Relaxed surfaces of Fe3Pd8 (I4/mmm)

Miller indices refer to the conventional cell with roughly a = 2.7 Å, c = 42.4 Å. A slab's termination, or an adsorbate's site, needn't be the most stable one. Unless it was free, the lattice is the bulk crystal's, which may come from another functional.

A (001) slab with CO added as an adsorbate (1 C, 15 Fe, 1 O and 40 Pd atoms, net moment 60.4 μB), relaxed in r2SCAN with the first 30 atoms held:
57
Lattice="2.737 5.474 0 -5.474 2.737 0 0 0 33.1889" pbc="T T F"
Pd 0 0 5.932
Pd -2.737 2.737 5.932
Pd 0 2.737 5.932
Pd -2.737 5.474 5.932
Pd 0 5.474 5.932
Fe -1.368 1.368 7.685
Fe -4.105 4.105 7.685
Fe -1.368 4.105 7.685
Fe 1.368 4.105 7.685
Fe -1.368 6.842 7.685
Pd 0 0 9.474
Pd -2.737 2.737 9.474
Pd 0 2.737 9.474
Pd -2.737 5.474 9.474
Pd 0 5.474 9.474
Pd -1.368 1.368 11.516
Pd -4.105 4.105 11.516
Pd -1.368 4.105 11.516
Pd 1.368 4.105 11.516
Pd -1.368 6.842 11.516
Pd 0 0 13.56
Pd -2.737 2.737 13.56
Pd 0 2.737 13.56
Pd -2.737 5.474 13.56
Pd 0 5.474 13.56
Fe -1.368 1.368 15.344
Fe -4.105 4.105 15.344
Fe -1.368 4.105 15.344
Fe 1.368 4.105 15.344
Fe -1.368 6.842 15.344
Pd -0.001 0 17.133
Pd -2.737 2.737 17.133
Pd 0 2.736 17.133
Pd -2.738 5.474 17.131
Pd -0.001 5.474 17.133
Pd -1.37 1.368 19.179
Pd -4.106 4.104 19.177
Pd -1.369 4.106 19.177
Pd 1.367 4.104 19.177
Pd -1.37 6.843 19.177
Pd -2.74 2.737 21.225
Pd -0.001 2.738 21.225
Pd -2.739 5.474 21.216
Pd -0.002 5.472 21.225
Pd 2.736 5.473 21.225
Fe -1.371 1.368 23.009
Fe -4.117 4.107 23.008
Fe -1.373 4.096 23.008
Fe 1.368 4.114 23.008
Fe -1.362 6.841 23.008
Pd -2.74 5.474 24.728
Pd -5.471 2.74 24.843
Pd -2.746 2.734 24.842
Pd -0.006 2.742 24.843
Pd 0 5.467 24.842
C -1.374 1.368 25.887
O -1.375 1.368 27.073

A (001) slab with CO added as an adsorbate (1 C, 15 Fe, 1 O and 40 Pd atoms, net moment 60.1 μB), relaxed in r2SCAN with the first 30 atoms held:
57
Lattice="2.737 5.474 0 -5.474 2.737 0 0 0 33.1889" pbc="T T F"
Pd 0 0 5.932
Pd -2.737 2.737 5.932
Pd 0 2.737 5.932
Pd -2.737 5.474 5.932
Pd 0 5.474 5.932
Fe -1.368 1.368 7.685
Fe -4.105 4.105 7.685
Fe -1.368 4.105 7.685
Fe 1.368 4.105 7.685
Fe -1.368 6.842 7.685
Pd 0 0 9.474
Pd -2.737 2.737 9.474
Pd 0 2.737 9.474
Pd -2.737 5.474 9.474
Pd 0 5.474 9.474
Pd -1.368 1.368 11.516
Pd -4.105 4.105 11.516
Pd -1.368 4.105 11.516
Pd 1.368 4.105 11.516
Pd -1.368 6.842 11.516
Pd 0 0 13.56
Pd -2.737 2.737 13.56
Pd 0 2.737 13.56
Pd -2.737 5.474 13.56
Pd 0 5.474 13.56
Fe -1.368 1.368 15.344
Fe -4.105 4.105 15.344
Fe -1.368 4.105 15.344
Fe 1.368 4.105 15.344
Fe -1.368 6.842 15.344
Pd 0.001 0.001 17.131
Pd -2.735 2.738 17.132
Pd 0.003 2.738 17.131
Pd -2.735 5.475 17.13
Pd 0.002 5.475 17.13
Pd -1.363 1.371 19.174
Pd -4.103 4.109 19.174
Pd -1.363 4.107 19.174
Pd 1.373 4.108 19.174
Pd -1.365 6.847 19.174
Pd 0.004 0.007 21.224
Pd -2.731 2.741 21.215
Pd 0.008 2.737 21.224
Pd -2.733 5.476 21.211
Pd 0.008 5.479 21.211
Fe -1.353 1.386 23.017
Fe -4.107 4.096 23.018
Fe -1.356 4.11 22.992
Fe 1.375 4.109 22.989
Fe -1.367 6.847 22.992
Pd -2.717 5.489 24.732
Pd -0.004 5.468 24.731
Pd -2.728 2.742 24.756
Pd -0.004 0.006 24.878
Pd 0.021 2.74 24.878
C 0.029 1.372 26.382
O 0.046 1.372 27.538

A (001) slab (15 Fe and 40 Pd atoms, net moment 60.6 μB), relaxed in r2SCAN with the first 30 atoms held:
55
Lattice="2.737 5.474 0 -5.474 2.737 0 0 0 33.1889" pbc="T T F"
Pd 0 0 5.932
Pd -2.737 2.737 5.932
Pd 0 2.737 5.932
Pd -2.737 5.474 5.932
Pd 0 5.474 5.932
Fe -1.368 1.368 7.685
Fe -4.105 4.105 7.685
Fe -1.368 4.105 7.685
Fe 1.368 4.105 7.685
Fe -1.368 6.842 7.685
Pd 0 0 9.474
Pd -2.737 2.737 9.474
Pd 0 2.737 9.474
Pd -2.737 5.474 9.474
Pd 0 5.474 9.474
Pd -1.368 1.368 11.516
Pd -4.105 4.105 11.516
Pd -1.368 4.105 11.516
Pd 1.368 4.105 11.516
Pd -1.368 6.842 11.516
Pd 0 0 13.56
Pd -2.737 2.737 13.56
Pd 0 2.737 13.56
Pd -2.737 5.474 13.56
Pd 0 5.474 13.56
Fe -1.368 1.368 15.344
Fe -4.105 4.105 15.344
Fe -1.368 4.105 15.344
Fe 1.368 4.105 15.344
Fe -1.368 6.842 15.344
Pd -0.001 0 17.131
Pd -2.738 2.737 17.131
Pd -0.001 2.737 17.131
Pd -2.738 5.474 17.131
Pd -0.001 5.474 17.131
Pd -1.371 1.368 19.175
Pd -4.108 4.105 19.175
Pd -1.371 4.105 19.175
Pd 1.366 4.106 19.175
Pd -1.371 6.842 19.175
Pd -2.741 2.736 21.214
Pd -0.004 2.737 21.214
Pd -2.741 5.474 21.213
Pd -0.004 5.474 21.215
Pd 2.733 5.474 21.215
Fe -1.373 1.368 23.006
Fe -4.11 4.106 23.006
Fe -1.374 4.106 23.006
Fe 1.365 4.105 23.006
Fe -1.374 6.842 23.006
Pd -2.742 2.737 24.756
Pd -0.004 2.737 24.755
Pd -2.742 5.474 24.758
Pd -0.006 5.473 24.755
Pd 2.732 5.473 24.755
